Relaxed structures: Hf3Bi on amorphous ZrO2

The learned potential PET-MAD made the oxide and the electrode by melting and quenching. DFT then relaxed the atoms toward forces of 0.1 eV/Å.

A periodic stack of oxide and electrode (Bi12Hf35O84Zr42), relaxed in r2SCAN:
173
Lattice="10.5 0 0 0 10.5 0 0 0 25.0726" pbc="T T T"
O 8.6 0.938 0.246
Zr 3.473 2.869 0.206
O 6.64 5.522 0.174
Zr 1.123 6.098 0.362
O 3.094 0.739 0.505
O 0.433 0.979 0.938
O 8.033 7.797 0.911
Zr 9.404 9.441 0.994
Zr 6.728 1.243 1.243
Zr 9.83 2.691 1.152
O 0.446 4.463 1.309
O 0.263 7.794 1.253
O 5.199 2.906 1.42
O 5.089 8.198 1.385
O 7.858 3.045 1.657
O 4.727 5.703 1.943
Zr 6.525 4.603 2.036
O 2.753 9.093 1.99
O 7.632 10.007 2.044
O 2.549 2.77 2.132
Zr 1.912 0.491 2.221
O 2.123 6.279 2.38
Zr 6.991 8.139 2.559
Zr 3.89 7.394 2.876
O 7.5 6.079 2.971
O 0.252 9.869 2.967
O 5.72 1.061 3.079
O 10.346 2.787 3.153
Zr 1.265 4.301 3.33
Zr 0.852 7.811 3.286
Zr 4.259 2.666 3.444
O 8.911 8.139 3.515
O 5.78 3.993 3.891
O 0.106 5.972 3.887
O 2.884 0.97 3.979
O 8.438 1.107 4.017
O 5.551 7.751 4.06
O 2.971 4.013 4.419
O 2.653 7.902 4.491
Zr 8.737 6.247 4.593
Zr 9.507 9.916 4.779
Zr 6.588 0.798 4.945
Zr 9.431 2.576 5.134
O 8.2 4.38 5.057
O 0.632 3.811 5.289
O 0.318 8.368 5.316
O 4.907 2.098 5.392
O 7.573 9.586 5.452
O 10.456 0.92 5.628
O 5.061 10.056 5.77
Zr 3.393 0.652 5.898
Zr 6.253 3.837 5.941
O 7.46 2.193 6.146
O 7.846 7.076 6.147
Zr 6.005 8.207 6.161
Zr 2.276 4.016 6.492
Zr 2.054 7.979 6.535
O 4.349 4.263 6.609
O 2.299 5.996 6.956
O 2.564 2.069 7.148
O 4.176 7.818 7.123
O 2.365 9.931 7.131
Hf 4.51 5.866 7.786
Hf 7.548 6.417 8.091
Bi 9.627 4.237 8.377
Bi 10.031 8.151 8.548
Bi 9.735 0.993 8.63
Hf 2.447 0.923 8.903
Hf 5.377 7.982 9.34
Bi 5.394 1.473 9.465
Hf 7.64 9.523 9.712
Bi 3.002 4.145 9.856
Hf 6.383 4.417 10.139
Bi 2.594 8.717 10.325
Hf 0.616 6.17 10.445
Hf 0.572 2.662 10.75
Hf 7.865 1.611 11.151
Hf 10.326 10.119 11.444
Hf 4.325 6.208 11.554
Hf 7.382 7.194 11.621
Hf 5.318 9.805 11.69
Bi 8.863 4.435 11.938
Hf 2.39 0.676 12.261
Hf 4.336 2.963 12.461
Hf 1.479 4.747 12.78
Bi 10.188 7.519 13.063
Hf 2.603 8.101 13.251
Hf 7.89 9.765 13.418
Hf 9.85 1.854 13.465
Hf 6.417 4.988 13.627
Hf 5.601 7.866 13.895
Bi 6.87 1.978 14.066
Hf 3.612 5.325 14.299
Hf 4.404 0.312 14.454
Hf 0.97 10.136 14.638
Hf 2.124 2.384 14.734
Hf 8.108 6.957 15.201
Bi 10.15 4.3 15.379
Hf 1.173 6.769 15.682
Hf 4.816 2.999 15.804
Bi 3.363 8.623 16.265
Hf 5.19 6.139 16.423
Bi 9.248 9.48 16.535
Hf 7.537 4.215 16.63
Hf 6.336 8.851 16.999
Hf 2.523 4.354 17.112
Hf 2.834 0.999 17.232
Hf 7.159 1.264 17.158
Hf 10.367 1.869 17.158
O 5.939 2.989 17.617
O 4.145 5.427 18.191
O 8.164 5.021 18.444
Zr 10.342 5.438 18.36
O 3.335 2.609 18.46
O 1.166 0.732 18.564
O 0.643 7.284 18.826
O 6.834 8.309 18.929
O 10.209 2.949 18.99
Zr 6.363 6.256 18.975
O 1.692 4.732 19.092
O 7.327 1.633 19.3
Zr 2.868 6.615 19.326
Zr 0.556 9.24 19.267
O 4.73 0.569 19.395
Zr 5.102 2.634 19.593
O 2.595 8.819 19.597
Zr 8.39 3.465 19.816
Zr 7.161 10.117 19.806
Zr 1.684 2.728 19.854
O 4.777 6.984 20.136
O 9.183 9.72 20.105
O 6.375 4.241 20.314
O 9.56 5.132 20.606
O 3.542 3.439 20.837
Zr 3.711 10.023 20.77
O 2.157 0.864 21.085
O 2.501 6.115 21.257
O 5.737 9.598 21.335
O 5.75 2.044 21.506
O 0.583 8.498 21.495
O 1.015 3.555 21.666
O 8.538 3.018 21.816
Zr 5.631 7.492 21.906
O 3.703 8.325 22.11
O 7.762 7.814 22.21
Zr 9.275 9.227 22.169
O 7.776 0.186 22.348
Zr 6.246 3.882 22.516
Zr 2.817 4.312 22.518
Zr 9.873 4.712 22.55
O 10.351 0.521 22.722
Zr 1.98 7.594 22.667
O 4.89 5.586 22.789
O 3.881 0.223 22.92
O 7.751 5.215 22.883
Zr 5.855 0.686 22.966
Zr 1.825 0.777 23.124
O 1.315 5.677 23.321
Zr 8.826 1.714 23.355
O 4.54 3.23 23.562
O 2.076 2.626 23.818
O 6.88 2.301 23.882
O 1.912 9.43 23.935
O 5.647 7.822 23.971
O 9.306 8.857 24.149
O 9.804 3.265 24.199
Zr 7.943 6.926 24.152
O 9.739 6.11 24.29
O 2.948 7.368 24.739
Zr 4.717 6.217 24.94
O 5.614 0.142 24.997
O 3.058 4.849 24.981
Zr 3.793 9.362 25.052

A periodic stack of oxide and electrode (Bi12Hf35O84Zr42), relaxed in r2SCAN:
173
Lattice="10.5 0 0 0 10.5 0 0 0 25.3725" pbc="T T T"
Zr 6.975 1.354 0.003
Zr 9.408 3.476 0.347
Zr 7.05 6.057 0.399
O 3.412 8.998 0.429
O 2.921 1.439 0.61
Zr 2.229 3.462 0.558
O 0.628 4.851 0.78
Zr 9.231 9.017 1.073
O 3.202 6.551 1.177
O 7.726 2.91 1.274
O 0.362 2.379 1.357
O 0.234 7.323 1.447
O 8.712 5.23 1.611
O 5.756 1.048 1.695
Zr 2.121 8.47 1.831
O 0.565 9.836 1.841
O 3.576 3.571 1.996
O 5.995 5.303 2.041
O 8.715 0.307 2.113
O 8.033 7.841 2.304
Zr 3.975 1.492 2.472
Zr 10.493 5.738 2.791
Zr 0.113 1.013 2.899
Zr 3.984 5.597 2.86
O 3.187 10.02 2.876
Zr 7.432 4.281 3.062
Zr 7.319 0.687 3.627
O 1.863 5.132 3.633
O 1.924 2.002 3.737
O 6.473 2.654 3.704
O 2.553 7.685 3.655
O 6.058 9.543 3.69
O 5.188 7.099 3.813
O 9.373 4.456 3.906
O 9.155 1.708 4.145
Zr 7.245 7.88 4.12
Zr 4.231 8.894 4.331
O 10.304 7.062 4.359
O 4.339 1.112 4.456
O 4.603 4.289 4.473
O 8.452 9.511 4.47
O 7.255 5.763 4.585
O 0.669 10.271 4.735
Zr 1.867 3.712 5.276
Zr 1.869 6.711 5.399
Zr 2.309 0.822 5.451
Zr 5.343 2.564 5.52
O 7.035 1.287 5.685
Zr 9.049 5.558 5.787
Zr 4.982 6.003 5.814
Zr 9.887 9.033 5.804
O 0.53 5.075 5.963
O 3.411 9.722 6.031
O 0.674 2.191 6.072
O 5.85 8.074 6.149
Zr 9.124 1.917 6.212
O 8.467 7.525 6.222
O 3.247 2.513 6.26
O 2.988 5.164 6.383
O 8.32 3.745 6.469
O 0.918 7.94 6.763
O 9.093 10.444 7.032
O 5.416 3.965 7.082
Hf 4.536 8.901 7.618
Hf 7.085 7.268 7.798
Hf 7.153 4.064 8.152
Hf 3.658 4.422 8.259
Hf 7.831 0.477 8.642
Hf 1.675 7.491 8.681
Bi 4.922 1.212 8.907
Bi 0.549 4.728 9.078
Bi 0.779 0.169 9.342
Hf 4.663 6.787 9.639
Bi 9.063 7.848 9.95
Hf 9.568 2.493 10.304
Hf 2.432 2.642 10.271
Hf 3.232 9.259 10.436
Hf 6.272 9.124 10.468
Hf 7.226 5.527 10.744
Hf 2.461 6.05 11.309
Hf 6.9 2.226 11.379
Hf 4.684 4.179 11.737
Hf 8.801 10.437 11.727
Hf 0.782 8.348 11.828
Hf 9.982 5.04 12.094
Hf 1.211 0.867 12.181
Bi 4.286 0.881 12.353
Hf 5.293 7.005 12.662
Hf 8.391 7.506 13.066
Bi 1.862 3.712 13.283
Hf 6.965 4.673 13.485
Hf 9.15 2.239 13.621
Hf 2.973 9.031 13.784
Hf 6.802 9.782 14.053
Hf 10.425 9.871 14.229
Hf 1.049 6.698 14.278
Hf 5.886 2.159 14.459
Hf 4.321 4.8 14.761
Hf 2.415 1.252 14.921
Bi 9.187 5 15.361
Hf 6.388 7.036 15.554
Bi 9.058 8.236 16.19
Hf 4.703 9.913 16.335
Hf 1.416 4.379 16.422
Bi 3.496 7.075 16.439
Bi 7.726 1.04 16.514
Hf 1.712 9.339 16.677
Bi 3.987 2.665 16.87
Bi 0.431 1.608 17.134
Hf 6.719 3.998 17.086
O 1.163 5.348 18.147
O 5.227 10.082 18.251
O 8.213 3.913 18.613
O 1.564 9.014 18.777
O 5.673 4.04 18.935
Zr 9.906 5.004 19.187
Zr 2.011 6.912 19.364
O 8.801 9.484 19.441
Zr 6.833 10.122 19.444
O 10.211 6.994 19.527
Zr 3.506 9.876 19.504
Zr 3.859 3.46 19.844
Zr 0.136 10.231 19.753
O 3.089 1.515 19.91
O 3.041 5.271 20.04
O 3.864 7.897 19.969
O 6.81 8.003 19.983
O 7.048 1.432 20.305
Zr 7.082 3.687 20.392
O 8.396 5.489 20.664
O 10.491 1.461 20.814
Zr 8.709 7.735 20.82
O 0.335 4.567 20.905
O 5.224 10.079 20.857
O 1.85 10.02 21.061
O 5.283 2.869 21.346
Zr 5.415 7.179 21.346
O 1.671 7.161 21.368
O 5.976 5.194 21.517
Zr 1.961 1.524 21.737
O 9.864 9.389 21.665
O 2.794 3.442 21.758
O 8.445 3.015 21.949
Zr 5.771 1.015 22.161
Zr 1.957 5.293 22.264
Zr 9.326 4.806 22.437
O 7.372 7.57 22.385
Zr 9.313 1.127 22.566
O 7.552 0.063 22.663
O 3.886 5.98 22.745
O 9.944 6.809 22.651
O 3.693 1.086 22.767
Zr 0.984 8.598 22.751
O 5.065 8.201 23.024
Zr 4.925 4.104 23.16
O 0.734 0.87 23.256
O 0.508 4.382 23.509
O 2.783 9.052 23.486
O 6.008 2.408 23.884
O 1.771 6.707 23.997
Zr 6.886 8.719 23.983
O 5.527 10.46 24.348
O 8.849 1.999 24.437
O 3.222 3.939 24.35
Zr 3.545 0.113 24.533
O 8.723 5.03 24.452
O 5.923 5.117 24.476
Zr 3.785 7.34 24.466
O 0.094 8.641 24.617
Zr 10.381 6.512 24.808
O 8.401 7.503 25.072
O 7.913 10.028 25.231
O 5.786 7.612 25.368

A periodic stack of oxide and electrode (Bi12Hf35O84Zr42), relaxed in r2SCAN:
173
Lattice="10.5 0 0 0 10.5 0 0 0 25.2461" pbc="T T T"
O 2.857 2.06 0.129
O 5.663 5.211 0.12
Zr 7.551 1.967 0.284
O 9.488 2.968 0.312
Zr 3.923 3.942 0.256
O 1.581 8.219 0.406
O 9.442 8.273 0.406
O 0.789 0.628 0.877
O 8.616 0.247 0.967
O 8.366 5.508 0.956
O 6.044 0.198 1.334
O 3.36 5.643 1.311
Zr 5.331 6.69 1.518
O 0.302 5.842 1.588
O 3.375 10.499 1.609
O 1.254 3.375 1.748
O 7.085 7.986 1.697
O 4.28 8.287 1.941
O 7.404 2.958 2.055
Zr 9.534 4 2.156
Zr 8.983 7.173 2.163
Zr 2.151 8.884 2.222
O 4.057 3.226 2.251
Zr 2.477 1.775 2.365
Zr 9.894 0.307 2.542
Zr 1.99 5.125 2.834
O 10.466 8.737 2.848
Zr 5.141 9.898 3.131
O 2.102 7.152 3.249
O 1.472 0.196 3.347
O 9.846 2.181 3.276
Zr 5.789 2.539 3.28
O 8.537 5.34 3.318
O 5.652 6.022 3.28
O 4.113 1.11 3.719
O 6.574 0.797 3.921
O 0.271 4.519 3.978
O 3.461 9.17 4.218
O 8.641 7.516 4.329
O 2.15 2.605 4.373
O 9.046 10.351 4.351
O 2.852 5.278 4.675
O 6.208 8.914 4.674
O 5.861 3.569 4.863
Zr 6.235 6.883 4.951
Zr 9.352 5.627 5.14
Zr 10.229 8.79 5.144
Zr 0.163 2.686 5.228
Zr 2.695 7.382 5.202
Zr 2.55 0.4 5.297
O 0.446 6.848 5.506
Zr 7.435 10.312 5.571
O 1.634 9.032 5.849
O 0.667 0.893 5.857
O 8.989 3.665 5.916
O 4.526 6.988 5.877
Zr 3.176 3.766 5.992
O 7.415 5.69 6.01
O 7.069 1.557 6.549
O 3.552 1.801 6.468
Zr 6.9 3.65 6.642
O 8.917 9.073 6.632
O 1.254 3.717 6.752
O 4.907 3.94 7.167
Bi 3.908 9.755 8.209
Hf 4.185 2.427 8.377
Hf 6.711 0.921 8.511
Hf 8.827 9.251 8.661
Hf 1.369 3.631 8.888
Bi 7.342 6.056 9.012
Bi 3.449 5.657 9.241
Bi 9.577 1.637 9.349
Bi 0.164 7.083 9.351
Hf 6.06 8.559 9.683
Hf 1.95 0.779 9.854
Bi 6.309 2.925 10.831
Hf 4.76 0.445 11.031
Hf 8.92 4.55 11.034
Hf 3.004 8.239 10.99
Hf 7.708 0.023 11.461
Hf 3.278 3.18 11.465
Hf 5.343 5.871 11.539
Hf 10.491 9.508 11.47
Hf 1.284 5.601 11.627
Hf 8.217 7.423 11.685
Hf 0.492 2.56 11.855
Hf 5.598 8.629 12.606
Hf 2.372 0.103 12.679
Bi 8.578 3.286 13.784
Hf 9.812 6.008 13.84
Hf 3.284 6.631 13.762
Hf 6.234 1.134 13.879
Bi 4.893 4.043 14.014
Hf 0.906 8.512 14.079
Hf 8.208 9.124 14.101
Hf 1.44 4.023 14.325
Hf 10.353 0.787 14.367
Hf 6.748 6.429 14.366
Hf 3.293 1.686 14.813
Hf 4.309 9.284 15.152
Hf 1.389 6.488 16.193
Bi 8.214 0.898 16.532
Hf 6.568 3.588 16.628
Hf 1.911 9.966 16.578
Bi 4.601 6.699 16.697
Hf 9.75 8.556 16.732
Bi 0.906 2.381 16.836
Hf 3.474 3.927 16.824
Bi 8.623 5.867 16.798
Hf 6.775 8.776 16.833
Hf 5.191 0.976 16.856
O 1.692 5.68 18.083
O 2.264 9.706 18.59
O 6.775 3.778 18.671
O 10.1 8.362 18.808
O 6.371 8.999 18.835
O 4.787 0.816 18.862
O 3.721 3.967 18.867
Zr 4.272 9.261 18.897
Zr 0.157 6.374 19.335
Zr 0.425 10.249 19.389
Zr 3.198 5.896 19.52
Zr 5.111 2.691 19.552
O 9.688 4.513 19.715
Zr 8.094 8.32 19.663
O 6.913 6.402 19.836
O 4.447 7.447 19.903
O 1.275 1.519 20.185
Zr 7.732 4.635 20.279
O 1.795 7.238 20.392
O 9.026 10.106 20.521
Zr 0.329 3.129 20.745
O 1.606 4.714 20.746
O 9.341 6.996 20.891
O 3.859 9.888 21.087
O 6.299 3.478 21.151
O 1.263 9.749 21.177
O 3.894 2.376 21.261
O 4.157 5.32 21.278
O 9.087 2.511 21.478
Zr 5.653 6.699 21.479
O 6.559 0.859 21.581
O 6.947 8.455 21.635
Zr 2.549 0.852 21.833
Zr 2.322 8.216 22.133
Zr 8.536 0.685 22.188
O 7.357 5.674 22.287
Zr 5.457 9.705 22.438
Zr 2.685 4.478 22.508
O 1.455 2.703 22.616
O 4.396 7.89 22.551
Zr 5.69 2.461 22.816
Zr 8.873 7.436 22.778
O 4.361 0.868 23.205
O 2.299 6.363 23.194
O 0.439 7.962 23.259
O 8.856 9.417 23.44
O 4.333 3.876 23.486
O 2.164 10.008 23.51
O 10.238 1.022 23.671
O 9.652 5.807 23.845
O 7.349 3.29 23.867
O 7.129 0.63 23.973
O 7.318 7.34 24.225
Zr 7.557 5.251 24.432
O 5.434 9.28 24.476
Zr 0.269 9.67 24.499
O 1.814 4.378 24.573
Zr 0.83 2.425 24.806
Zr 0.893 6.392 24.765
Zr 4.485 0.471 25.241
O 5.434 2.319 25.227
Zr 7.449 9.212 25.228

A periodic stack of oxide and electrode (Bi12Hf35O84Zr42), relaxed in r2SCAN:
173
Lattice="10.5 0 0 0 10.5 0 0 0 25.3012" pbc="T T T"
Zr 3.255 9.763 0.023
Zr 7.352 5.392 0.082
O 7.769 0.217 0.2
O 8.28 3.323 0.169
Zr 6.867 8.938 0.152
Zr 6.42 1.976 0.271
Zr 3.872 6.176 0.418
O 1.864 6.304 0.587
O 10.061 1.526 0.951
O 0.201 4.011 1.206
O 7.979 7.557 1.231
O 3.557 8.164 1.217
O 2.258 0.372 1.284
O 10.189 9.304 1.351
O 3.165 4.394 1.632
O 4.917 1.673 1.741
O 5.775 9.353 1.949
O 10.384 6.782 1.962
O 7.674 4.867 2.075
O 5.151 6.345 2.063
O 7.339 1.984 2.162
Zr 8.973 3.184 2.193
Zr 1.308 5.331 2.337
Zr 0.621 0.43 2.427
Zr 3.62 2.762 2.827
Zr 9.089 8.12 2.934
Zr 4.434 8.179 3.102
Zr 6.264 0.516 3.188
O 8.106 9.929 3.307
O 9.835 1.748 3.534
O 1.888 1.804 3.484
Zr 6.362 5.468 3.475
O 2.566 6.815 3.477
O 10 4.381 3.671
O 4.918 4.022 3.896
O 0.117 9.626 4.03
O 2.172 4.239 4.12
O 7.66 6.991 4.13
O 3.031 9.311 4.198
O 4.65 1.498 4.366
O 5.59 9.452 4.48
O 10.172 7.094 4.604
Zr 0.585 2.947 4.724
O 5.088 6.803 4.662
O 7.269 1.474 4.839
O 7.366 4.365 4.949
Zr 1.472 8.093 4.859
Zr 8.914 0.329 5.058
Zr 3.442 5.536 5.094
Zr 8.971 5.62 5.427
Zr 5.845 2.841 5.668
Zr 4.086 10.387 5.792
Zr 6.617 8.074 5.935
O 9.971 1.772 6.138
O 2.258 6.69 6.066
O 8.098 9.352 6.054
O 10.423 4.42 6.208
O 4.609 4.511 6.437
O 5.47 1.117 6.802
O 7.783 6.567 6.84
O 4.879 8.795 6.777
Bi 2.451 1.932 7.444
Hf 10.232 3.1 7.723
Bi 1.657 9.296 7.676
Bi 7.506 3.543 8.327
Hf 4.588 4.366 8.452
Hf 5.205 1.512 8.826
Hf 7.185 6.587 8.845
Hf 4.766 8.792 8.789
Bi 1.938 5.65 8.877
Bi 7.529 10.078 9.289
Hf 0.082 0.218 9.886
Hf 1.544 2.884 10.04
Bi 9.491 7.86 10.249
Hf 9.853 4.975 10.389
Hf 1.962 8.049 10.44
Hf 2.893 0.328 10.693
Hf 4.548 6.471 10.698
Hf 8.616 2.079 10.843
Hf 6.474 4.312 10.987
Hf 5.465 10.042 11.642
Hf 3.913 2.891 11.84
Hf 7.131 7.272 12.102
Hf 2.164 5.23 12.16
Hf 8.434 10.055 12.413
Hf 0.909 2.436 12.778
Bi 0.954 9.857 12.837
Hf 8.769 4.205 12.938
Hf 10.451 6.954 12.987
Hf 6.381 1.953 13.147
Hf 3.557 8.075 13.127
Hf 5.147 5.445 13.442
Hf 3.598 0.602 13.865
Hf 6.245 9.414 14.396
Hf 8.948 1.65 14.672
Hf 3.589 3.446 14.85
Hf 8.325 7.036 14.897
Bi 2.394 6.115 15.239
Hf 10.292 4.529 15.308
Hf 7.243 4.236 15.492
Hf 0.581 8.553 15.509
Bi 1.274 1.762 15.871
Bi 5.818 1.578 16.143
Hf 5.403 6.715 16.246
Bi 3.645 9.229 16.165
Bi 8.492 9.552 16.64
Hf 8.925 2.814 17.551
Hf 8.841 5.802 17.635
O 5.113 6.784 18.283
O 0.367 9.511 18.752
O 10.476 2.476 18.859
O 2.71 1.027 19.001
O 7.504 2.174 19.061
O 10.343 6.343 19.054
O 2.802 7.962 19.127
O 4.699 4.104 19.246
O 7.495 6.009 19.17
O 5.638 9.497 19.163
Zr 7.349 0.122 19.267
Zr 6.796 4.069 19.453
O 2.172 4.548 19.569
Zr 3.628 6.082 19.565
Zr 0.604 0.754 19.745
Zr 0.069 4.346 19.721
Zr 6.469 7.564 19.82
Zr 0.794 7.979 19.85
Zr 3.676 9.863 19.799
Zr 3.345 2.756 19.996
O 8.065 8.83 20.017
O 9.208 0.696 20.519
O 8.573 4.081 20.739
O 1.871 9.731 20.91
O 5.135 6.371 20.955
O 4.141 1.12 21.113
O 1.474 2.176 21.087
O 6.843 0.309 21.349
O 6.254 3.196 21.343
O 2.421 6.887 21.316
O 4.557 8.952 21.602
O 0.216 5.189 21.662
O 10.37 8.4 21.686
Zr 8.053 2.065 21.849
O 3.423 3.723 21.879
O 7.547 7.141 21.856
Zr 8.458 9.169 22.086
Zr 8.742 5.41 22.373
Zr 2.022 5.312 22.625
Zr 1.99 8.583 22.692
Zr 5.216 0.269 22.769
Zr 2.338 1.952 22.939
Zr 5.305 7.33 22.867
O 8.907 0.434 23.04
O 9.185 3.321 23.019
Zr 5.261 3.741 23.08
O 6.929 5.037 23.28
O 6.512 9.051 23.304
O 2.986 10.442 23.305
O 6.625 1.904 23.463
O 4.06 5.511 23.633
O 1.13 6.822 23.576
O 4.193 2.131 23.786
O 1.568 3.735 23.849
O 3.63 7.996 23.931
O 0.67 1.362 23.971
O 8.99 8.588 24.221
O 9.222 5.783 24.455
O 1.114 9.144 24.529
Zr 10.302 3.098 24.697
Zr 9.806 10.448 24.81
O 5.95 6.969 24.873
O 5.159 10.432 24.906
O 5.75 3.974 25.277
Zr 0.009 7.38 25.266

A periodic stack of oxide and electrode (Bi12Hf35O84Zr42), relaxed in r2SCAN:
173
Lattice="10.5 0 0 0 10.5 0 0 0 24.9144" pbc="T T T"
Zr 1.939 2.311 0.107
Zr 2.001 8.028 0.072
O 0.424 9.13 0.088
Zr 9.655 0.178 0.338
O 3.319 3.936 0.522
Zr 7.366 2.727 0.609
Zr 9.847 5.382 0.659
O 3.688 6.459 0.875
O 1.04 6.431 0.973
O 5.768 9.461 1.022
O 3.235 1.048 1.09
O 6.299 6.878 1.215
O 0.834 3.806 1.334
O 0.647 1.207 1.536
O 3.055 8.977 1.545
O 5.886 4.166 1.591
O 5.972 1.534 1.716
O 8.598 4.094 1.66
O 8.499 9.277 1.713
O 8.513 1.37 1.947
Zr 2.422 5.157 1.88
O 9.111 6.593 2.147
Zr 4.666 7.837 2.202
Zr 6.971 10.367 2.616
Zr 2.213 0.15 2.672
Zr 7.316 5.662 2.657
Zr 10.055 2.477 2.958
O 0.743 9.171 3.133
Zr 5.343 2.874 3.223
O 3.496 4.12 3.304
O 2.972 6.791 3.374
Zr 9.453 8.198 3.362
O 5.511 6.456 3.578
O 5.583 9.091 3.638
O 3.797 1.561 3.737
O 10.399 4.267 3.803
O 7.021 4.014 3.911
O 1.278 1.69 3.951
O 3.108 9.67 4.248
O 6.308 1.169 4.307
O 7.905 6.892 4.251
O 8.151 9.553 4.3
O 0.198 6.986 4.69
O 9.313 1.636 4.765
Zr 4.091 5.674 4.887
Zr 1.905 8.126 4.902
Zr 2.723 2.981 5.049
Zr 4.51 0.226 5.249
Zr 6.375 7.805 5.229
O 4.789 3.582 5.298
O 2.271 5.1 5.495
Zr 0.17 5.061 5.552
O 0.81 9.667 5.724
Zr 7.848 0.494 5.875
O 3.802 7.527 5.866
Zr 0.486 1.185 5.994
Zr 6.941 4.042 5.994
O 0.962 3.146 6.1
O 5.874 5.891 6.082
O 6.145 9.734 6.096
O 2.926 1.289 6.278
O 8.932 4.466 6.449
O 7.031 2.214 6.741
O 9.539 0.312 7.179
Bi 8.461 7.75 7.464
Hf 0.654 9.196 7.728
Hf 3.446 7.964 7.864
Hf 6.037 6.054 8.151
Hf 5.925 9.578 8.161
Hf 3.291 0.63 8.289
Hf 8.663 4.739 8.565
Hf 6.499 2.057 8.711
Bi 4.109 3.882 8.808
Bi 1.024 6.538 8.993
Hf 8.708 0.041 9.088
Bi 0.613 3.038 9.123
Hf 0.986 0.471 10.357
Bi 5.376 7.616 10.409
Hf 8.419 7.609 10.396
Hf 8.663 2.398 10.868
Hf 3.239 5.605 11.149
Hf 10.201 5.237 11.263
Hf 3.494 9.673 11.253
Hf 6.55 10.388 11.27
Hf 4.6 2.105 11.354
Hf 7.08 4.897 11.43
Hf 0.723 8.198 11.656
Hf 1.755 3.088 12.206
Hf 9.319 10.376 12.291
Hf 8.865 6.927 13.248
Hf 5.451 7.141 13.231
Hf 1.612 0.436 13.392
Hf 6.921 2.097 13.385
Hf 9.55 3.58 13.517
Hf 4.265 4.087 13.59
Hf 1.513 5.657 13.612
Hf 4.554 0.317 13.88
Hf 2.722 8.31 13.881
Bi 7.358 9.392 14.27
Bi 6.946 4.964 14.663
Hf 0.025 8.814 14.845
Hf 1.879 2.888 15.337
Bi 9.747 1.28 15.356
Bi 10.217 5.415 15.93
Bi 4.716 8.296 15.963
Bi 4.796 2.264 16.245
Hf 2.583 0.01 16.391
Hf 1.949 7.35 16.745
Hf 6.604 10.389 17.027
Hf 8.566 7.424 17.45
Bi 0.198 9.556 17.858
O 7.607 0.968 18.306
O 1.787 4.006 18.34
O 3.048 6.964 18.402
O 3.086 0.338 18.514
O 4.931 4.801 18.672
O 7.056 6.762 18.665
O 5.386 9.796 18.705
Zr 1.792 1.944 18.845
O 10.325 2.421 18.942
O 9.637 6.567 18.904
O 8.438 4.073 18.982
Zr 10.42 4.65 19.146
Zr 3.14 5.139 19.335
Zr 3.316 8.924 19.288
Zr 6.666 4.909 19.49
Zr 8.442 2.071 19.661
Zr 6.643 8.537 19.728
O 3.543 2.628 19.837
Zr 5.038 1.052 19.962
O 1.248 6.074 20.135
O 6.513 2.791 20.167
O 8.617 8.63 20.238
Zr 0.088 7.877 20.362
O 4.804 7.786 20.522
O 6.754 10.38 20.832
O 2.045 8.536 20.893
O 3.76 10.247 20.986
O 0.191 3.959 21.051
O 1.562 1.557 21.186
O 3.011 4.809 21.318
O 9.094 1.233 21.431
O 6.616 5.3 21.428
O 4.983 1.831 21.828
Zr 3.204 2.838 21.931
O 9.96 6.595 21.852
O 10.439 9.427 21.896
Zr 8.393 9.782 21.958
O 8.365 3.624 22.074
Zr 1.207 5.435 22.23
Zr 1.761 10.333 22.176
Zr 6.376 3.215 22.383
O 7.51 7.851 22.472
Zr 4.196 8.088 22.46
Zr 10.103 2.649 22.635
Zr 8.28 5.799 22.704
O 4.622 4.034 23.096
O 1.6 3.491 23.219
O 2.392 6.863 23.214
O 5.476 9.449 23.369
O 3.208 1.459 23.546
O 10.055 4.807 23.619
O 2.953 9.358 23.618
O 0.616 1.014 23.738
O 5.309 6.896 23.675
O 8.205 9.88 24.02
O 6.209 1.798 24.056
O 6.972 4.395 24.13
O 8.998 2.141 24.417
Zr 4.758 0.454 24.547
O 8.435 6.644 24.546
Zr 6.955 8.187 24.494
Zr 5.011 5.11 24.75
